Relaxed structures: P21/m Ta2Se3(10-1) on Fm-3m Au(110)

3 cells of Ta2Se3(10-1) on 8 of Au(110), with [1-11] along [1-1-2]; the film is strained by −1.7% and −4.2% in the plane and +2.8% along its normal. The learned potential PET-MAD placed the film on the substrate, for up to three pairs of terminations. DFT then relaxed up to 6 Å on each side of the interface, with the rest of the substrate held and the rest of the film rigid, and the same atoms of each slab alone.

The interface (64 Au, 36 Se and 24 Ta atoms), relaxed in r2SCAN+rVV10:
124
Lattice="5.8147 8.2232 0 -5.8147 8.2232 0 0 0 35.84" pbc="T T F"
Au -1.448 2.052 6.893
Au -4.355 6.164 6.893
Au -1.448 6.164 6.893
Au 1.46 6.164 6.893
Au -4.355 10.275 6.893
Au -1.447 10.275 6.893
Au 1.46 10.275 6.893
Au -1.448 14.387 6.893
Au -2.903 4.108 8.151
Au 0.005 4.108 8.151
Au -5.81 8.22 8.151
Au -2.903 8.22 8.151
Au 0.005 8.22 8.151
Au 2.912 8.22 8.151
Au -2.903 12.331 8.151
Au 0.005 12.331 8.151
Au -1.45 2.054 9.735
Au -4.357 6.166 9.735
Au -1.45 6.166 9.735
Au 1.458 6.166 9.735
Au -4.357 10.278 9.735
Au -1.45 10.278 9.735
Au 1.458 10.278 9.735
Au -1.45 14.389 9.735
Au 0.002 0.001 11.149
Au -2.906 4.112 11.149
Au 0.001 4.112 11.149
Au 2.909 4.112 11.149
Au -2.906 8.224 11.149
Au 0.002 8.224 11.149
Au 2.909 8.224 11.149
Au 0.001 12.336 11.149
Au -1.447 2.057 12.564
Au 1.46 2.071 12.579
Au -4.353 6.171 12.565
Au -1.44 6.183 12.583
Au 1.452 6.154 12.584
Au 4.359 6.165 12.565
Au -1.46 10.268 12.587
Au 1.459 10.276 12.572
Au 0.005 0.025 13.98
Au -2.883 4.106 13.982
Au -0.007 4.093 14.017
Au -2.904 8.237 14.017
Au 0.005 8.231 14.023
Au 2.909 8.235 13.986
Au -2.907 12.32 14.034
Au 0.008 12.306 13.977
Au 4.341 6.137 15.426
Au -4.332 6.163 15.445
Au -1.443 2.039 15.535
Au -1.424 6.186 15.522
Au 1.442 6.166 15.495
Au -4.334 10.281 15.548
Au 1.436 10.254 15.517
Au -1.465 10.289 15.56
Au -5.769 8.16 16.743
Au 2.893 12.334 16.738
Au -0.037 12.373 16.734
Au -0.011 4.098 16.835
Au -2.853 8.225 16.832
Au 2.958 8.185 16.774
Au 0.052 8.166 16.92
Au 2.784 4.167 16.962
Se 2.706 6.997 19.173
Se 0.767 9.72 19.183
Se 4.193 10.085 19.169
Se -1.128 12.455 19.207
Se 2.293 12.804 19.215
Se 0.306 15.589 19.201
Se -0.289 4.861 19.429
Se -2.232 7.593 19.442
Se -4.168 10.327 19.497
Ta 2.17 4.537 19.936
Ta 0.226 7.282 19.972
Ta -1.705 10.009 20.021
Ta 2.684 9.035 20.918
Ta 0.785 11.747 20.941
Ta -1.197 14.515 20.907
Ta -4.044 6.316 21.027
Ta -0.201 0.854 21.052
Ta -2.091 3.546 21.062
Ta 0.328 5.292 22.007
Ta -1.621 8.043 22.034
Ta -3.537 10.777 22.022
Se 2.8 4.989 22.429
Se 0.855 7.726 22.442
Se -1.069 10.475 22.473
Se 0.237 13.463 22.736
Se 4.104 7.969 22.75
Se 2.185 10.707 22.773
Se -0.212 2.85 22.875
Se -2.159 5.59 22.861
Se -4.106 8.329 22.863
Se 0.488 5.412 25.225
Se -1.45 8.153 25.225
Se -3.388 10.894 25.225
Se 3.858 5.739 25.368
Se 1.919 8.48 25.368
Se -0.019 11.221 25.368
Se 5.15 8.707 25.585
Se 3.211 11.448 25.585
Se 1.273 14.189 25.585
Ta -0.094 2.943 25.954
Ta -2.032 5.684 25.954
Ta -3.97 8.425 25.954
Ta 2.339 4.662 27.075
Ta 0.401 7.403 27.075
Ta -1.537 10.144 27.075
Ta 3.339 7.428 27.185
Ta 1.401 10.17 27.185
Ta -0.537 12.911 27.185
Ta -0.018 0.944 27.98
Ta -1.957 3.685 27.98
Ta -3.895 6.426 27.98
Se 0.492 3.361 28.534
Se -1.447 6.102 28.534
Se -3.385 8.843 28.534
Se 1.843 6.367 28.937
Se -0.095 9.108 28.937
Se 3.373 9.507 28.896
Se -2.033 11.849 28.937
Se 1.435 12.248 28.896
Se -0.504 14.989 28.896

The strained slab of P21/m Ta2Se3(10-1) alone (36 Se and 24 Ta atoms), relaxed in r2SCAN+rVV10:
60
Lattice="5.8147 8.2232 0 -5.8147 8.2232 0 0 0 23.04" pbc="T T F"
Se 2.71 6.967 6.617
Se 0.771 9.707 6.614
Se 4.221 10.088 6.595
Se -1.166 12.449 6.618
Se 2.285 12.826 6.596
Se 0.348 15.572 6.602
Se -0.232 4.885 7.006
Se -2.171 7.625 7.005
Se -4.11 10.368 7.006
Ta 2.224 4.568 7.559
Ta 0.285 7.308 7.559
Ta -1.654 10.049 7.559
Ta 2.724 9.033 8.352
Ta 0.79 11.768 8.353
Ta -1.152 14.514 8.355
Ta -0.164 0.836 8.474
Ta -2.095 3.568 8.477
Ta -4.031 6.304 8.473
Ta 0.366 5.305 9.561
Ta -1.573 8.045 9.56
Ta -3.511 10.787 9.561
Se 2.85 5.009 9.99
Se 0.911 7.75 9.989
Se -1.027 10.49 9.989
Se 4.137 7.976 10.182
Se 2.2 10.716 10.185
Se 0.262 13.456 10.181
Se -0.213 2.839 10.316
Se -2.152 5.579 10.314
Se -4.09 8.321 10.312
Se 0.486 5.399 12.682
Se -1.452 8.14 12.682
Se -3.391 10.881 12.682
Se 3.855 5.726 12.824
Se 1.917 8.468 12.824
Se -0.022 11.209 12.824
Se 5.147 8.694 13.042
Se 3.209 11.435 13.042
Se 1.271 14.176 13.042
Ta -0.096 2.931 13.411
Ta -2.034 5.672 13.411
Ta -3.973 8.413 13.411
Ta 2.337 4.649 14.532
Ta 0.398 7.39 14.532
Ta -1.54 10.131 14.532
Ta 3.337 7.416 14.642
Ta 1.398 10.157 14.642
Ta -0.54 12.898 14.642
Ta -0.021 0.932 15.437
Ta -1.959 3.673 15.437
Ta -3.897 6.414 15.437
Se 0.489 3.348 15.99
Se -1.449 6.089 15.99
Se -3.387 8.831 15.99
Se 1.841 6.355 16.394
Se -0.097 9.096 16.394
Se 3.37 9.494 16.352
Se -2.035 11.837 16.394
Se 1.432 12.235 16.352
Se -0.506 14.976 16.352
